Relaxed point defects in W3O8Zn3 (R-3m)

Each is one defect in a periodic cell, named by the atoms that it adds and removes. Nearby atoms may have rearranged, and its site needn't be the most stable one. Unless it was free, the lattice is the bulk crystal's, which may come from another functional.

O in place of one W atom (O49W17Zn18, charge -3, atomic moments summing to 0.9 μB), loosely relaxed in r2SCAN:
84
Lattice="-8.643 -4.9901 0 -8.643 4.9901 0 -2.881 -1.6634 -10.784" pbc="T T T"
Zn -14.304 -1.651 -10.78
Zn -8.624 -1.598 -10.755
Zn -11.467 3.271 -10.782
Zn -8.775 -4.986 -10
Zn -11.608 -0.107 -9.977
O -15.073 -3.113 -9.835
Zn -5.688 0.138 -9.808
O -5.848 -3.367 -9.636
O -8.878 1.584 -9.635
O -11.428 -3.366 -9.546
O -4.188 -1.08 -9.467
O -13.256 -0.789 -9.398
O -10.042 -0.991 -9.289
O -7.352 -0.931 -9.336
O -11.553 1.704 -9.318
O -10.294 -5.895 -9.226
O -8.709 -3.241 -9.175
O -15.916 -0.824 -9.189
W -16.114 -2.62 -8.209
W -13.189 2.327 -8.178
O -13.405 -4.1 -8.124
W -10.339 -2.681 -8.092
W -7.031 -2.621 -8.115
W -14.466 0.148 -8.134
W -8.706 0.176 -8.131
W -9.973 2.303 -8.105
W -11.669 -4.825 -8.049
O -11.537 3.189 -7.098
O -8.648 -1.698 -6.995
O -14.682 -1.589 -6.98
O -10.071 -4.212 -6.815
O -11.372 -1.763 -6.779
O -17.395 -1.773 -6.706
O -5.767 -1.776 -6.744
O -13.074 0.808 -6.733
O -7.358 0.9 -6.745
O -7.133 -4.07 -6.65
O -10.001 0.852 -6.643
Zn -5.633 0.188 -6.45
O -3.772 0.182 -6.126
Zn -17.236 -0.049 -5.796
Zn -11.542 -0.04 -5.847
Zn -11.514 -3.261 -5.435
Zn -5.733 -3.277 -5.403
Zn -8.631 1.713 -5.385
Zn -14.396 -1.638 -5.062
Zn -2.985 -1.449 -5.066
Zn -8.588 -1.62 -4.994
O -12.839 -2.509 -4.088
O -10.136 -2.526 -4.1
O -7.08 -2.481 -4.067
O -4.385 -2.466 -4.097
O -14.361 0.144 -4.077
O -8.589 0.139 -4.078
O -9.975 2.525 -4.068
O -7.243 2.482 -4.077
O -2.754 0.116 -3.892
O -11.487 0.049 -3.808
O -8.585 -4.944 -3.75
O -5.711 0.06 -3.609
W -6.962 -3.991 -2.653
W -11.472 -1.821 -2.67
W -13.106 1.014 -2.683
W -9.846 0.999 -2.674
W -8.592 3.154 -2.652
W -10.206 -3.961 -2.598
W -5.723 -1.81 -2.633
W -7.34 0.988 -2.632
W -4.076 1.01 -2.605
O -12.823 -0.677 -1.593
O -15.886 -0.713 -1.467
O -10.135 -0.701 -1.488
O -1.271 -0.717 -1.467
O -11.478 1.577 -1.51
O -8.554 -3.399 -1.443
O -7.038 -0.71 -1.399
O -4.392 -0.699 -1.423
O -5.723 1.597 -1.448
O -5.707 -3.282 -1.153
O -8.613 1.709 -1.159
O -11.447 -3.218 -1.127
Zn -2.827 -1.624 -0.767
Zn -14.246 -1.594 -0.714
Zn -8.616 -1.608 -0.683

O in place of one W atom (O49W17Zn18, charge -5, atomic moments summing to 0.9 μB), loosely relaxed in r2SCAN:
84
Lattice="-8.643 -4.9901 0 -8.643 4.9901 0 -2.881 -1.6634 -10.784" pbc="T T T"
Zn -14.313 -1.662 -10.78
Zn -11.454 3.279 -10.762
Zn -8.633 -1.638 -10.734
Zn -8.785 -4.967 -9.996
O -15.128 -3.128 -9.89
Zn -11.598 -0.146 -9.924
Zn -5.657 0.161 -9.776
O -11.397 -3.431 -9.596
O -5.844 -3.358 -9.645
O -8.894 1.587 -9.627
O -4.192 -1.095 -9.474
O -13.28 -0.776 -9.427
O -8.654 -3.188 -9.338
O -10.013 -0.97 -9.28
O -7.333 -0.904 -9.325
O -11.555 1.692 -9.312
O -18.902 -0.942 -9.238
O -15.91 -0.827 -9.222
O -13.413 -4.032 -8.167
W -16.126 -2.612 -8.221
W -13.195 2.327 -8.185
W -10.301 -2.728 -8.07
W -7.051 -2.62 -8.14
W -14.479 0.167 -8.139
W -8.709 0.176 -8.127
W -9.976 2.307 -8.1
W -11.622 -4.785 -8.048
O -11.54 3.172 -7.085
O -8.611 -1.663 -6.982
O -14.704 -1.567 -6.981
O -5.781 -1.775 -6.76
O -10.113 -4.225 -6.677
O -7.145 -4.056 -6.654
O -17.388 -1.775 -6.704
O -11.366 -1.746 -6.651
O -13.092 0.831 -6.721
O -7.366 0.918 -6.743
Zn -5.632 0.204 -6.567
O -9.996 0.864 -6.637
O -3.821 0.178 -6.109
Zn -11.548 -0.045 -5.858
Zn -17.242 -0.047 -5.802
Zn -11.531 -3.261 -5.451
Zn -5.747 -3.256 -5.418
Zn -8.63 1.719 -5.38
Zn -14.372 -1.649 -5.078
Zn -3.017 -1.414 -5.093
Zn -8.624 -1.618 -5.006
O -12.848 -2.517 -4.069
O -10.123 -2.537 -4.068
O -7.094 -2.482 -4.069
O -4.389 -2.463 -4.106
O -14.36 0.145 -4.102
O -8.588 0.142 -4.072
O -9.973 2.528 -4.059
O -7.236 2.484 -4.07
O -2.759 0.112 -3.879
O -11.482 0.058 -3.794
O -17.22 0.034 -3.744
O -5.714 0.057 -3.591
W -6.955 -4.005 -2.659
W -11.471 -1.828 -2.659
W -13.11 1.014 -2.695
W -9.844 1 -2.667
W -10.206 -3.972 -2.586
W -5.726 -1.817 -2.638
W -7.336 0.985 -2.625
W -4.079 1.005 -2.587
W -8.586 3.152 -2.641
O -12.825 -0.67 -1.6
O -8.545 -3.418 -1.454
O -15.868 -0.724 -1.46
O -10.128 -0.703 -1.488
O -11.483 1.585 -1.521
O -9.905 4.259 -1.455
O -7.057 -0.721 -1.432
O -4.391 -0.716 -1.431
O -5.727 1.581 -1.42
O -5.705 -3.292 -1.166
O -11.441 -3.224 -1.113
O -8.611 1.701 -1.144
Zn -2.825 -1.626 -0.762
Zn -14.213 -1.611 -0.69
Zn -8.612 -1.63 -0.672
